Relaxed structures: amorphous SiO2/HfO2 with an oxide layer of 75% Ho and 25% Sc

Each slab has the added oxide between SiO2 below and HfO2 above. Learned potentials melted, quenched and relaxed it. DFT then relaxed only its middle, for up to 12 steps.

A slab (Hf24Ho6O108Sc2Si24), relaxed in r2SCAN:
164
Lattice="10.5 0 0 0 10.5 0 0 0 29" pbc="T T F"
O 4.413 2.258 5.229
O 3.94 5.146 5.279
O 2.058 3.404 5.418
O 4.41 7.723 5.533
O 5.436 10.142 5.62
O 2.868 0.084 5.69
O 1.858 6.798 5.688
O 9.622 7.086 5.737
Si 3.628 3.621 5.763
O 0.536 1.276 5.926
O 7.02 7.79 5.895
Si 4.308 0.776 5.978
Si 3.434 6.524 6.015
O 0.703 9.109 6.107
Si 5.616 8.594 6.184
Si 0.883 2.815 6.347
O 10.113 3.799 6.259
O 7.891 5.193 6.368
Si 0.564 7.515 6.365
Si 1.424 10.497 6.426
Si 8.194 6.815 6.489
Si 8.693 3.921 7.032
O 8.135 2.381 7.08
O 3.928 3.719 7.352
O 4.317 1.161 7.569
O 3.536 6.479 7.625
O 5.439 8.671 7.801
O 1.507 2.741 7.863
O 1.609 0.13 8.048
O 0.491 7.145 7.961
O 6.822 0.281 8.098
O 8.406 7.182 8.069
Si 4.563 2.6 8.306
Si 7.302 1.797 8.364
O 6.127 2.892 8.404
O 8.848 4.271 8.593
Si 1.221 1.483 8.85
O 10.135 1.368 9.026
Si 9.74 7.282 9.008
Si 6.03 9.64 8.951
Si 3.647 6.11 9.233
O 2.636 4.848 9.67
O 5.16 5.651 9.7
O 9.83 8.738 9.74
O 4.07 2.688 9.825
O 4.788 10.181 9.817
O 7.827 1.768 9.902
O 7.04 8.846 9.916
Si 8.919 4.627 10.145
O 9.672 6.089 10.149
O 3.239 7.399 10.118
O 1.763 2.043 10.303
Si 9.346 1.801 10.375
Si 2.81 3.445 10.483
O 7.434 4.585 10.742
Sc 3.355 9.265 10.658
O 9.72 3.337 10.82
Si 6.061 5.413 11.063
Si 9.77 9.388 11.243
O 9.748 0.572 11.381
Si 7.02 8.377 11.465
O 6.719 6.81 11.561
O 0.676 8.983 11.877
O 8.501 8.783 12.031
O 2.657 3.653 12.054
O 5.212 4.706 12.222
O 5.825 9.091 12.282
O 2.792 10.216 12.356
O 5.459 1.106 12.835
Ho 1.445 1.882 12.835
Si 1.633 9.354 13.201
Si 5.817 10.212 13.488
O 10.256 2.742 13.568
Ho 3.366 5.365 13.552
Ho 5.61 2.986 13.813
O 1.955 7.921 13.819
O 0.963 0.068 14.07
O 1.456 5.203 14.411
O 4.863 6.765 14.382
O 7.162 10.141 14.409
O 4.679 9.596 14.546
O 3.808 3.655 14.805
O 9.383 5.983 14.756
Hf 10.301 4.186 14.945
O 6.835 4.294 14.986
Si 4.696 8.099 15.277
Ho 7.33 6.299 15.351
O 6.151 1.783 15.573
Ho 0.864 7.054 15.565
Ho 10.421 0.852 15.824
O 1.362 2.559 15.781
O 10.228 8.899 15.975
O 9.065 2.895 16.102
O 3.276 8.067 16.094
O 6.125 8.174 16.113
Hf 6.479 10.38 16.343
Hf 3.022 3.428 16.726
Hf 6.898 3.297 16.84
O 0.239 5.151 16.909
O 7.705 5.293 17.228
O 2.848 5.353 17.227
O 8.333 10.322 17.266
O 5.073 4.045 17.436
O 4.705 10.006 17.473
O 1.4 10.303 17.524
O 6.4 1.494 17.943
Sc 9.911 3.471 17.874
Hf 3.01 8.849 17.893
Hf 10.013 8.95 17.934
O 1.185 7.588 18.045
O 10.17 1.515 18.118
O 3.392 1.911 18.142
O 1.403 3.336 18.447
O 8.68 7.633 18.444
O 8.119 3.012 18.675
Hf 1.381 5.55 18.659
O 4.071 7.431 18.704
Hf 4.614 5.576 18.817
Hf 4.861 0.743 19.037
Hf 8.217 0.991 19.04
Hf 1.522 1.271 18.953
Hf 8.231 5.876 19.061
O 10.004 4.99 19.484
O 6.435 5.205 19.612
O 9.907 10.141 19.598
O 3.027 10.242 19.557
O 6.594 10.288 19.649
O 3.023 4.879 19.677
O 1.264 0.957 21.218
O 4.766 0.955 21.216
O 8.266 0.955 21.216
O 1.264 6.208 21.225
O 4.764 6.206 21.22
O 8.269 6.204 21.223
O 1.267 3.682 21.418
O 4.766 3.681 21.416
O 8.268 3.679 21.416
O 1.267 8.93 21.415
O 4.767 8.929 21.413
O 8.271 8.928 21.415
Hf 3.016 4.796 21.708
Hf 6.518 4.793 21.707
Hf 10.017 4.795 21.709
Hf 3.017 10.044 21.701
Hf 6.519 10.042 21.7
Hf 10.018 10.044 21.702
Hf 1.266 2.208 22.804
Hf 4.766 2.205 22.802
Hf 8.267 2.205 22.802
Hf 1.267 7.46 22.808
Hf 4.768 7.458 22.804
Hf 8.269 7.458 22.806
O 3.019 0.913 23.171
O 6.517 0.913 23.169
O 10.014 0.912 23.174
O 3.016 3.354 23.231
O 6.517 3.354 23.229
O 10.017 3.353 23.232
O 3.022 6.164 23.18
O 6.514 6.165 23.175
O 10.015 6.162 23.184
O 3.016 8.606 23.228
O 6.519 8.606 23.227
O 10.019 8.604 23.231

A slab (Hf24Ho6O108Sc2Si24), relaxed in r2SCAN:
164
Lattice="10.5 0 0 0 10.5 0 0 0 29" pbc="T T F"
O 0.461 9.756 5.112
O 0.655 1.933 5.218
O 9.621 7.134 5.308
O 3.019 0.403 5.545
O 9.746 4.379 5.612
Si 1.363 0.512 5.722
Si 9.87 8.713 5.806
O 8.379 9.39 5.796
Si 10.28 2.947 6.203
O 5.738 10.232 6.225
Si 9.252 5.818 6.255
Si 4.124 10.233 6.603
O 8.962 2.128 6.741
O 7.651 5.815 6.661
O 4.944 6.432 6.739
O 3.642 8.702 6.663
Si 7.14 9.61 6.853
O 2.16 6.698 7.202
O 1.25 0.537 7.338
O 0.056 8.493 7.259
Si 3.674 7.267 7.374
O 0.745 3.134 7.518
Si 6.43 6.566 7.453
O 6.796 8.162 7.516
O 10.139 5.967 7.612
Si 0.728 7.141 7.854
O 7.773 0.113 7.966
O 4.055 0.388 8.096
Si 8.644 1.46 8.193
Si 0.999 1.764 8.375
O 10.068 1.335 9.036
O 7.681 2.496 9.003
O 6.143 5.999 8.975
O 3.961 7.389 8.969
O 2.348 2.011 9.402
O 3.748 4.611 9.4
O 1.05 7.52 9.391
Si 3.435 0.487 9.58
Si 4.646 6.017 9.65
O 2.361 9.826 9.886
Si 2.753 3.673 10.286
O 1.322 4.367 10.333
O 9.289 3.953 10.429
Si 7.891 3.168 10.483
Si 1.594 8.512 10.546
O 4.556 0.826 10.605
O 6.633 4.108 10.912
O 4.867 6.064 11.219
Si 0.022 4.494 11.353
O 0.316 9.089 11.367
O 7.933 1.913 11.502
O 2.511 7.715 11.606
Sc 6.241 0.78 11.74
O 3.328 3.165 11.676
O 6.735 9.389 11.767
O 10.106 5.927 11.931
Si 6.087 5.235 11.968
O 7.115 6.373 12.458
O 0.281 3.484 12.598
O 2.488 1.019 12.939
Si 10.466 8.971 12.937
Si 3.628 2.225 13.014
O 5.19 1.843 13.093
Si 2.389 7.204 13.18
O 8.943 8.468 13.184
Si 7.467 9.255 13.183
O 5.397 4.751 13.34
O 2.126 5.614 13.284
Ho 9.131 2.086 13.531
O 7.989 3.948 13.504
O 0.122 10.495 13.55
O 7.762 0.326 13.588
Hf 8.824 5.715 13.553
O 1.007 8.011 13.731
O 3.628 7.638 14.078
Si 1.405 0.825 14.169
Ho 5.627 6.811 14.423
O 6.482 8.847 14.4
O 3.237 2.874 14.467
Hf 1.413 4.211 14.477
O 0.665 2.168 14.72
Ho 6.258 3.458 14.919
O 10.205 5.051 14.989
O 7.769 6.534 14.992
O 2.137 0.059 15.388
O 8.145 2.163 15.5
Ho 7.085 0.157 15.789
O 5.399 1.603 15.842
O 5.14 5.142 15.938
O 2.372 4.744 16.197
Hf 3.587 1.252 16.346
O 8.494 9.205 16.583
Si 3.811 5.372 16.8
Ho 8.819 6.935 16.784
Ho 2.178 8.637 16.896
Sc 9.157 3.144 17.081
O 7.979 4.724 17.08
O 3.367 6.886 17.081
O 3.809 10.043 17.352
O 10.254 1.411 17.82
O 0.426 6.719 17.794
O 7.354 0.771 17.926
O 0.394 9.256 17.908
O 0.299 3.821 18.032
O 7.093 6.948 17.981
O 3.377 2.027 18.061
Hf 9.195 10.218 18.199
O 3.752 4.677 18.284
Hf 1.675 5.152 18.427
Hf 7.313 5.059 19.027
O 8.507 3.277 19.134
O 2.331 8.699 19.235
O 5.92 3.517 19.327
Hf 3.692 10.101 19.425
Hf 0.401 2.288 19.529
Hf 0.428 7.857 19.523
O 8.902 8.675 19.501
Hf 7.138 1.863 19.57
O 5.381 9.127 19.62
Hf 3.933 3.038 19.672
Hf 6.89 7.913 19.697
O 1.971 3.628 19.859
O 1.943 0.933 20.03
O 5.135 1.194 20.018
O 8.733 6.08 20.011
O 1.617 6.27 20.046
O 9.006 0.931 20.065
O 5.846 6.189 20.056
O 0.174 2.255 21.683
O 3.671 2.256 21.68
O 7.173 2.257 21.681
O 0.177 7.507 21.677
O 3.674 7.506 21.678
O 7.177 7.507 21.677
O 0.171 4.979 21.877
O 3.674 4.979 21.876
O 7.172 4.979 21.875
O 0.173 10.228 21.877
O 3.673 10.229 21.873
O 7.176 10.231 21.875
Hf 1.923 0.843 22.165
Hf 5.424 0.844 22.162
Hf 8.925 0.844 22.166
Hf 1.923 6.093 22.161
Hf 5.423 6.095 22.162
Hf 8.921 6.093 22.163
Hf 0.172 3.507 23.267
Hf 3.673 3.506 23.265
Hf 7.171 3.507 23.265
Hf 0.174 8.755 23.264
Hf 3.673 8.757 23.263
Hf 7.174 8.758 23.263
O 1.923 2.211 23.637
O 5.423 2.211 23.635
O 8.925 2.212 23.638
O 1.923 7.461 23.632
O 5.426 7.463 23.633
O 8.924 7.462 23.634
O 1.923 4.652 23.688
O 5.423 4.653 23.69
O 8.919 4.653 23.691
O 1.924 9.902 23.69
O 5.423 9.903 23.687
O 8.923 9.904 23.692

A slab (Hf24Ho6O108Sc2Si24), relaxed in r2SCAN:
164
Lattice="10.5 0 0 0 10.5 0 0 0 29" pbc="T T F"
O 3.448 8.718 5.083
O 0.634 7.739 5.238
O 6.03 9.548 5.213
O 8.596 8.468 5.572
O 4.009 0.845 5.68
O 7.993 0.663 5.845
Si 2.166 7.961 5.809
Si 4.506 9.771 5.795
O 9.42 3.087 5.963
O 2.666 6.396 6.035
Si 7.485 9.611 5.986
O 3.148 3.468 6.147
O 9.349 5.873 6.055
Si 9.773 7.464 6.128
O 10.472 0.589 6.229
Si 9.185 1.55 6.523
Si 3.411 1.947 6.742
Si 2.521 4.906 6.743
Si 9.834 4.478 6.768
O 0.948 4.583 6.917
O 1.863 9.152 6.923
Si 1.078 0.036 7.285
O 2.069 1.305 7.4
O 4.611 9.432 7.392
O 7.209 9.273 7.549
O 10.144 7.732 7.704
O 4.399 2.02 8.04
O 8.902 1.745 8.123
O 3.348 5.159 8.101
O 9.188 4.302 8.257
Si 5.838 8.989 8.347
O 0.243 10.16 8.625
O 5.655 7.423 8.735
Si 9.582 2.852 9.135
Si 10.312 8.613 9.101
O 7.612 5.746 9.334
Si 4.606 1.101 9.39
O 0.608 2.451 9.418
O 5.518 10.206 9.438
Si 3.514 4.957 9.701
O 3.047 0.935 9.871
Si 6.216 6.412 9.852
O 0.062 5.706 10.008
O 1.072 8.079 9.977
O 2.896 3.526 10.108
Si 8.984 5.237 10.069
O 5.079 5.282 10.06
O 9.016 8.323 10.107
Si 2.024 2.158 10.304
O 5.439 2.15 10.296
O 8.93 3.598 10.469
O 2.654 6.068 10.494
Si 1.19 6.659 10.77
O 6.65 7.387 11.085
Si 8.235 7.647 11.45
O 8.686 5.982 11.573
O 1.577 1.796 11.767
Si 5.406 2.289 11.895
O 7.008 2.431 12.318
O 4.715 3.719 12.324
O 1.085 6.89 12.39
O 4.722 1.055 12.592
O 8.456 8.415 12.793
Sc 8.624 4.299 13.018
O 10.38 3.7 13.198
O 9.078 1.028 13.278
Ho 0.705 1.641 13.603
Si 7.695 1.714 13.618
Si 4.2 4.084 13.809
Hf 1.547 8.412 13.807
O 0.369 9.901 13.957
O 2.63 4.097 14.14
O 3.275 9.102 14.064
O 4.761 5.579 14.191
Ho 0.823 5.282 14.38
O 9.107 5.672 14.386
Ho 4.226 0.434 14.548
O 7.92 3.057 14.54
O 6.867 0.694 14.569
Ho 8.752 9.635 14.579
O 4.745 2.905 14.808
O 2.319 1.464 15.142
O 0.965 7.347 15.349
O 6.881 5.5 15.628
Si 5.296 5.895 15.697
Si 8.359 6.169 15.735
O 8.501 7.774 15.881
Ho 6.423 2.53 16.069
Sc 2.683 3.045 16.185
O 0.943 4.159 16.204
O 5.09 7.393 16.242
O 5.078 0.868 16.557
O 9.479 10.313 16.617
O 4.608 4.755 16.657
O 9.129 5.621 17.065
Ho 10.333 7.871 17.284
O 9.065 2.607 17.891
O 1.177 2.402 17.968
Hf 10.426 4.251 17.998
Hf 10.273 0.839 18.08
O 3.765 2.735 18.067
O 0.969 9.615 18.144
O 0.913 6.106 18.188
Hf 5.277 7.833 18.178
O 6.452 9.587 18.157
O 6.312 2.689 18.251
O 6.428 6.038 18.254
Hf 5.028 0.695 18.515
O 3.907 9.308 18.552
Hf 4.955 4.456 18.679
O 3.919 6.456 18.806
O 8.813 7.869 19.161
O 8.852 0.663 19.52
Hf 2.398 2.563 19.642
Hf 7.811 2.638 19.585
O 8.872 4.465 19.574
Hf 2.197 6 19.691
Hf 7.775 6.132 19.673
Hf 7.69 9.512 19.697
Hf 2.239 9.694 19.667
O 3.535 0.881 19.87
O 1.001 4.222 19.984
O 3.504 4.302 20.025
O 6.38 0.835 20.126
O 1.024 0.869 20.116
O 6.347 7.846 20.15
O 6.393 4.329 20.188
O 1.473 7.852 20.195
O 2.279 2.59 21.793
O 7.529 2.58 21.794
O 2.281 6.078 21.788
O 7.53 6.082 21.791
O 2.281 9.581 21.792
O 7.532 9.576 21.793
O 5.004 2.579 21.987
O 10.252 2.584 21.984
O 5.005 6.079 21.984
O 10.255 6.082 21.981
O 5.005 9.579 21.984
O 10.257 9.585 21.986
Hf 0.869 0.835 22.277
Hf 6.12 0.829 22.277
Hf 0.872 4.333 22.274
Hf 6.12 4.331 22.276
Hf 0.872 7.831 22.272
Hf 6.123 7.829 22.277
Hf 3.535 2.581 23.375
Hf 8.786 2.582 23.377
Hf 3.536 6.079 23.372
Hf 8.789 6.08 23.374
Hf 3.537 9.578 23.375
Hf 8.787 9.579 23.376
O 2.243 0.837 23.746
O 7.492 0.83 23.747
O 2.244 4.337 23.75
O 7.495 4.334 23.747
O 2.245 7.83 23.744
O 4.683 0.828 23.8
O 9.933 0.833 23.802
O 4.685 4.33 23.8
O 9.936 4.332 23.8
O 4.685 7.829 23.801
O 7.495 7.831 23.75
O 9.937 7.83 23.797

A slab (Hf24Ho6O108Sc2Si24), relaxed in r2SCAN:
164
Lattice="10.5 0 0 0 10.5 0 0 0 29" pbc="T T F"
O 0.962 0.732 5.242
O 6.463 9.793 5.189
O 8.982 10.395 5.25
O 8.366 7.775 5.427
O 3.79 0.089 5.47
O 9.45 2.54 5.49
O 7.145 3.904 5.57
Si 9.97 1.032 5.85
O 9.337 5.275 5.8
Si 7.912 9.303 5.768
O 4.889 5.607 5.873
O 4.597 8.189 5.917
Si 5.062 9.721 6.027
Si 2.286 0.317 6.106
O 4.737 3.018 6.113
Si 8.681 3.822 6.138
Si 5.747 4.28 6.304
Si 9.066 6.73 6.481
Si 4.341 6.861 6.778
O 0.046 7.358 6.812
O 1.889 9.407 6.818
O 2.49 1.681 6.98
O 2.732 6.909 7.123
Si 3.699 2.698 7.302
Si 1.471 7.931 7.375
O 7.829 9.237 7.402
O 9.979 0.842 7.466
O 5.452 10.163 7.566
O 8.011 6.479 7.741
O 8.748 3.639 7.757
O 3.157 4.156 7.843
O 6.177 4.528 7.855
O 5.326 6.929 8.087
O 4.516 2.015 8.521
O 0.675 4.201 8.482
Si 6.609 5.971 8.462
Si 6.807 9.943 8.456
Si 9.412 0.861 8.982
Si 9.725 3.767 9.023
O 1.399 8.327 8.964
O 7.783 0.614 9.064
Si 2.179 4.192 9.129
O 2.559 0.211 9.545
O 9.591 2.307 9.723
Si 3.462 1.584 9.774
O 6.355 9.015 9.775
O 10.344 10.306 9.755
O 2.351 2.781 9.889
Si 1.345 9.674 9.884
O 6.895 6.025 9.986
O 9.329 4.869 10.118
O 2.587 5.436 10.075
O 4.197 7.509 10.538
O 4.277 1.54 11.126
O 10.491 7.165 11.055
Si 5.528 8.328 11.053
Si 3.37 6.28 11.222
Si 9.876 5.709 11.4
O 1.461 9.261 11.468
Si 7.074 5.826 11.564
O 6.767 4.28 11.892
O 6.251 7.164 12.061
Si 0.972 7.868 12.138
O 5.172 9.425 12.142
O 8.531 6.098 12.184
Sc 7.922 2.775 12.325
O 0.331 4.821 12.293
O 4.271 5.443 12.25
O 2.281 6.893 12.284
O 9.733 1.993 12.598
Ho 4.57 0.703 12.944
O 6.501 1.776 13.409
O 0.399 7.771 13.635
Hf 4.984 6.01 14.041
Si 9.956 2.475 14.102
O 8.627 3.505 14.148
Ho 1.139 5.398 14.156
O 5.922 4.21 14.537
Si 5.826 2.595 14.704
O 6.994 6.502 14.689
O 0.738 3.217 14.804
O 4.396 1.885 14.862
O 3.283 5.26 14.866
O 4.573 7.823 14.953
O 9.677 1.272 15.152
Hf 7.876 4.894 15.447
O 9.724 5.653 15.439
O 1.897 9.626 15.639
Ho 0.071 8.384 15.712
O 8.327 8.829 15.733
O 6.76 2.383 16.033
O 5.785 9.833 16.018
Hf 6.544 7.962 16.102
Ho 7.923 0.406 16.155
O 1.404 6.541 16.157
Hf 3.686 9.3 16.261
O 5.341 6.037 16.617
Hf 3.272 5.812 16.78
Ho 0.549 1.952 16.868
O 7.978 5.278 17.422
Hf 10.465 5.629 17.416
O 3.473 7.745 17.501
O 3.745 0.387 17.574
O 9.706 0.458 17.586
O 9.894 3.659 17.651
O 4.136 4.003 17.682
O 9.818 7.474 17.703
Ho 5.368 1.932 17.784
O 6.815 7.659 18.092
O 7.069 0.622 18.248
O 1.859 5.191 18.268
Hf 5.902 5.405 18.485
O 1.832 2.181 18.742
O 6.616 3.502 18.744
Hf 8.447 7.344 19.231
O 1.671 9.364 19.206
Hf 8.687 0.466 19.288
Hf 2.961 3.781 19.323
Hf 8.491 4.024 19.254
Hf 2.849 0.386 19.376
Sc 2.916 7.878 19.456
O 9.765 5.673 19.621
O 4.25 5.678 19.715
O 4.242 2.177 19.781
O 9.22 9.138 19.837
O 9.377 2.257 19.85
O 7.26 5.744 19.867
O 4.192 9.308 19.86
O 8.345 0.476 21.444
O 8.345 3.972 21.444
O 8.348 7.47 21.442
O 3.092 0.47 21.458
O 3.093 3.96 21.465
O 3.095 7.458 21.458
O 5.616 0.472 21.642
O 5.618 3.97 21.648
O 0.373 7.473 21.649
O 5.619 7.468 21.638
O 0.37 0.472 21.654
O 0.371 3.97 21.657
Hf 4.498 2.22 21.944
Hf 9.755 2.222 21.936
Hf 4.5 5.718 21.943
Hf 9.756 5.722 21.932
Hf 4.502 9.218 21.935
Hf 9.757 9.222 21.933
Hf 1.838 0.468 23.045
Hf 7.086 0.473 23.027
Hf 1.836 3.967 23.049
Hf 7.09 3.972 23.029
Hf 1.838 7.467 23.043
Hf 7.089 7.471 23.024
O 3.129 2.212 23.422
O 8.376 2.226 23.401
O 3.128 5.717 23.417
O 8.377 5.726 23.396
O 3.129 9.213 23.406
O 8.377 9.223 23.394
O 0.686 2.219 23.473
O 5.937 2.222 23.463
O 0.685 5.722 23.469
O 5.938 5.725 23.463
O 0.687 9.22 23.47
O 5.938 9.222 23.457

A slab (Hf24Ho6O108Sc2Si24), relaxed in r2SCAN:
164
Lattice="10.5 0 0 0 10.5 0 0 0 29" pbc="T T F"
O 3.967 4.629 5.098
O 3.258 1.998 5.333
O 1.226 3.705 5.389
O 4.621 7.228 5.431
Si 2.859 3.557 5.693
O 6.643 5.344 5.761
Si 5.016 5.669 5.845
O 9.304 4.615 6.141
O 6.356 9.007 6.095
O 3.869 9.921 6.15
O 9.648 1.973 6.162
O 8.404 7.239 6.199
O 8.76 9.915 6.322
Si 10.417 3.417 6.372
Si 4.815 8.59 6.365
Si 8.084 5.656 6.526
Si 3.644 0.997 6.58
Si 7.81 8.662 6.727
Si 8.967 0.831 7.11
O 5.014 1.647 7.169
O 2.965 3.715 7.304
O 4.716 5.544 7.423
O 2.458 1.23 7.722
O 7.546 1.38 7.668
O 0.539 3.223 7.89
O 4.599 8.04 7.894
O 2.336 6.853 8.078
O 8.011 5.58 8.154
Si 6.07 1.26 8.316
Si 2.073 2.758 8.257
Si 3.93 6.607 8.32
O 9.85 0.458 8.405
O 7.625 8.585 8.361
O 5.637 10.237 8.684
O 10.43 6.488 8.878
O 0.984 8.976 8.97
Si 1.215 7.398 9.111
Si 9.055 5.784 9.38
O 5.739 2.298 9.501
Si 6.811 9.408 9.501
Si 0.269 10.284 9.589
O 2.542 3.093 9.75
O 4.001 6.19 9.869
O 9.255 4.312 10.047
O 7.569 0.214 10.129
O 1.238 0.749 10.465
O 8.465 6.735 10.531
O 1.673 7.157 10.646
O 6.525 8.398 10.743
O 9.778 9.816 10.81
Si 5.803 2.458 11.086
Si 2.977 6.361 11.122
O 9.239 1.987 11.194
Si 8.717 0.443 11.274
Si 2.937 3.371 11.272
Si 8.706 3.512 11.339
Si 7.155 7.037 11.42
O 7.11 3.288 11.453
O 6.072 5.878 11.472
O 4.563 3.416 11.585
O 2.548 4.881 11.686
O 5.657 1.04 11.85
Si 1.51 0.85 12.136
O 2.334 2.29 12.263
O 3.69 7.039 12.355
O 2.502 10.152 12.507
O 9.079 4.445 12.644
O 8.038 0.095 12.683
Si 6.45 0.213 13.028
Sc 5.128 5.314 13.027
O 7.743 6.938 13.013
O 0.279 1.059 13.157
O 5.861 9.261 13.317
Ho 3.693 8.835 13.538
Si 8.159 5.377 13.653
O 6.783 4.578 13.955
O 6.348 1.12 14.34
O 4.972 6.709 14.447
O 8.9 5.854 14.997
Ho 0.24 1.915 15.184
O 2.208 7.897 15.226
Ho 6.845 7.959 15.174
O 2.051 0.738 15.399
Ho 10.486 7.246 15.601
Hf 6.828 2.417 15.691
O 8.746 3.054 15.685
O 5.067 3.334 15.664
O 1.789 3.478 15.707
O 8.853 8.708 15.689
Sc 3.336 2.214 15.843
O 4.963 8.999 15.76
Hf 3.952 7.204 16.073
O 5.877 6.593 16.963
O 10.305 0.499 17.053
O 6.74 0.916 17.123
Ho 1.855 9.93 17.102
O 0.119 5.681 17.238
O 3.781 0.659 17.306
O 3.248 5.758 17.295
Hf 8.935 4.239 17.49
O 0.154 8.354 17.484
O 0.072 3.06 17.582
O 7.037 3.454 17.567
O 7.023 8.778 17.563
Hf 8.932 9.547 17.622
O 3.392 3.148 17.693
Ho 5.139 4.502 17.725
O 3.497 8.438 17.698
Hf 1.707 4.313 17.757
Hf 5.234 9.781 17.769
O 8.356 5.892 18.503
Hf 6.808 7.143 18.916
O 1.731 0.627 18.971
Hf 10.481 1.656 19.042
Hf 6.974 1.871 19.029
O 8.674 0.594 19.067
Hf 3.515 1.719 19.118
Hf 0.093 7.056 19.067
Hf 3.397 7.012 19.168
O 5.322 0.618 19.328
O 1.709 5.773 19.277
O 8.786 3.171 19.398
O 5.165 5.945 19.358
O 8.829 8.332 19.403
O 1.693 3.115 19.529
O 5.249 3.115 19.504
O 5.205 8.488 19.483
O 1.667 8.282 19.57
O 3.475 1.983 21.165
O 6.972 1.985 21.163
O 10.471 1.983 21.16
O 3.475 7.233 21.163
O 6.968 7.234 21.165
O 10.473 7.232 21.16
O 3.476 4.51 21.356
O 6.97 4.511 21.357
O 10.475 4.508 21.355
O 3.476 9.76 21.356
O 6.971 9.761 21.355
O 10.473 9.76 21.355
Hf 1.725 3.394 21.643
Hf 5.223 3.393 21.647
Hf 8.722 3.394 21.645
Hf 1.724 8.645 21.642
Hf 5.224 8.643 21.646
Hf 8.722 8.645 21.644
Hf 3.476 0.729 22.747
Hf 6.974 0.73 22.747
Hf 10.474 0.732 22.745
Hf 3.475 5.98 22.747
Hf 6.972 5.979 22.749
Hf 10.475 5.98 22.744
O 1.72 2.025 23.117
O 5.227 2.024 23.123
O 8.726 2.024 23.12
O 1.721 7.274 23.113
O 5.223 7.273 23.121
O 8.725 7.271 23.114
O 1.726 4.832 23.17
O 5.222 4.829 23.178
O 8.723 4.83 23.171
O 1.726 10.084 23.168
O 5.224 10.081 23.174
O 8.722 10.082 23.171

A slab (Hf24Ho6O108Sc2Si24), relaxed in r2SCAN:
164
Lattice="10.5 0 0 0 10.5 0 0 0 30" pbc="T T F"
O 2.502 4.258 5.489
O 5.231 5.897 5.712
O 10.445 3.09 5.908
Si 3.899 4.96 6.139
O 7.493 2.953 6.333
O 7.966 6.501 6.368
Si 1.437 3.488 6.503
O 4.702 3.563 6.467
Si 9.06 3.06 6.848
Si 6.396 6.218 6.856
O 0.376 6.528 6.881
O 3.147 6.063 7.112
O 2.119 2.193 7.167
Si 6.14 3.351 7.216
Si 9.309 6.097 7.251
O 9.16 4.525 7.493
O 5.918 7.503 7.711
O 6.425 4.864 7.793
Si 1.668 5.991 7.802
O 9.197 1.808 7.882
O 1.319 4.409 7.862
O 5.834 2.175 8.285
O 5.696 10.062 8.45
O 3.481 0.656 8.531
Si 2.323 1.757 8.719
O 9.209 6.753 8.7
Si 5.029 0.92 8.95
Si 6.169 8.598 8.871
O 7.749 8.847 9.062
O 0.892 1.212 9.241
O 1.892 6.64 9.282
Si 9.854 1.72 9.364
O 3.157 2.862 9.68
Si 8.37 7.486 9.846
O 10.062 3.241 9.895
O 7.18 6.365 10.227
O 5.372 8.412 10.313
O 9.037 0.852 10.398
O 5.112 1.372 10.541
O 5.516 4.172 10.551
Si 4.443 2.898 10.695
Si 1.407 6.21 10.77
O 10.388 5.63 10.926
Si 6.846 5.046 11.094
Si 9.81 4.141 11.182
O 2.378 5.063 11.233
O 9.07 8.003 11.158
O 8.181 4.188 11.356
O 1.525 7.588 11.639
Si 4.872 8.557 11.858
Ho 9.414 9.914 11.875
O 3.456 9.512 12.034
O 4.104 2.888 12.273
O 0.012 3.48 12.495
O 4.349 7.193 12.451
Si 2.041 8.798 12.538
O 0.981 10.023 12.541
Ho 3.84 5.128 12.649
O 6.32 5.481 12.577
O 5.855 9.506 12.778
Ho 4.55 0.894 13.153
Si 0.65 3.591 13.982
O 2.1 4.358 14.048
O 9.035 10.004 13.985
O 2.013 8.366 14.132
Si 6.357 5.671 14.197
O 6.134 1.183 14.567
O 4.866 5.258 14.626
O 0.673 2.146 14.726
O 3.154 0.672 14.798
O 7.336 4.498 14.76
O 6.91 7.075 14.789
Ho 7.038 9.7 14.751
Ho 0.681 10.44 14.786
O 10.049 4.43 14.874
Si 8.653 4.365 15.668
Sc 3.217 4.692 15.732
Si 1.892 7.727 15.662
O 0.365 7.1 15.76
O 4.157 2.862 15.988
O 2.951 6.643 16.068
Si 3.49 1.392 16.225
Sc 6.408 2.04 16.371
O 8.459 2.954 16.416
O 5.716 8.768 16.485
O 1.808 9.101 16.529
O 10.04 0.243 16.578
O 8.76 5.656 16.701
O 7.284 0.25 16.859
O 1.644 4.144 16.896
Hf 6.774 7.21 16.882
Ho 0.065 2.369 16.974
Si 9.908 6.828 17.027
O 4.728 0.752 17.085
O 8.823 8.06 17.145
O 2.141 1.202 17.172
O 5.684 5.692 17.456
Hf 8.867 10.111 18.043
O 0.323 6.476 18.366
Hf 1.833 10.001 18.392
Hf 5.603 9.979 18.396
O 6.375 3.108 18.494
Hf 1.669 4.722 18.727
O 6.825 8.292 18.668
O 3.416 3.463 18.8
O 0.012 3.635 18.833
O 3.604 9.107 18.803
O 9.848 1.167 18.863
O 0.086 9.118 18.869
Hf 5.059 4.668 19.036
O 3.182 6.007 19.245
O 7.312 0.354 19.347
O 4.925 0.946 19.85
O 1.834 0.946 19.934
O 8.753 6.327 20.114
Hf 6.811 2.106 20.172
Hf 10.28 7.637 20.245
Hf 3.419 2.133 20.328
Hf 10.482 2.328 20.3
O 5.492 6.161 20.302
Hf 3.68 7.635 20.293
Hf 7.11 7.358 20.42
O 1.772 8.27 20.738
O 8.622 2.97 20.778
O 5.202 3.403 20.809
O 1.711 3.529 20.783
O 5.324 8.706 20.826
O 8.732 8.777 20.819
O 3.473 2.204 22.443
O 6.975 2.206 22.441
O 10.476 2.204 22.442
O 3.474 7.455 22.445
O 6.978 7.455 22.444
O 10.477 7.455 22.444
O 3.48 4.731 22.638
O 6.981 4.733 22.636
O 10.481 4.731 22.639
O 3.479 9.98 22.639
O 6.98 9.981 22.636
O 10.48 9.98 22.638
Hf 1.73 3.616 22.928
Hf 5.23 3.617 22.926
Hf 8.73 3.618 22.926
Hf 1.729 8.867 22.93
Hf 5.229 8.868 22.927
Hf 8.729 8.867 22.928
Hf 3.48 0.953 24.027
Hf 6.98 0.954 24.025
Hf 10.48 0.953 24.026
Hf 3.482 6.201 24.029
Hf 6.981 6.202 24.028
Hf 10.482 6.202 24.029
O 1.726 2.246 24.401
O 5.227 2.247 24.397
O 8.727 2.247 24.398
O 1.727 7.496 24.404
O 5.227 7.497 24.4
O 8.729 7.497 24.402
O 1.732 5.054 24.453
O 5.232 5.056 24.452
O 8.731 5.056 24.452
O 1.73 10.305 24.453
O 5.231 10.306 24.451
O 8.73 10.306 24.452
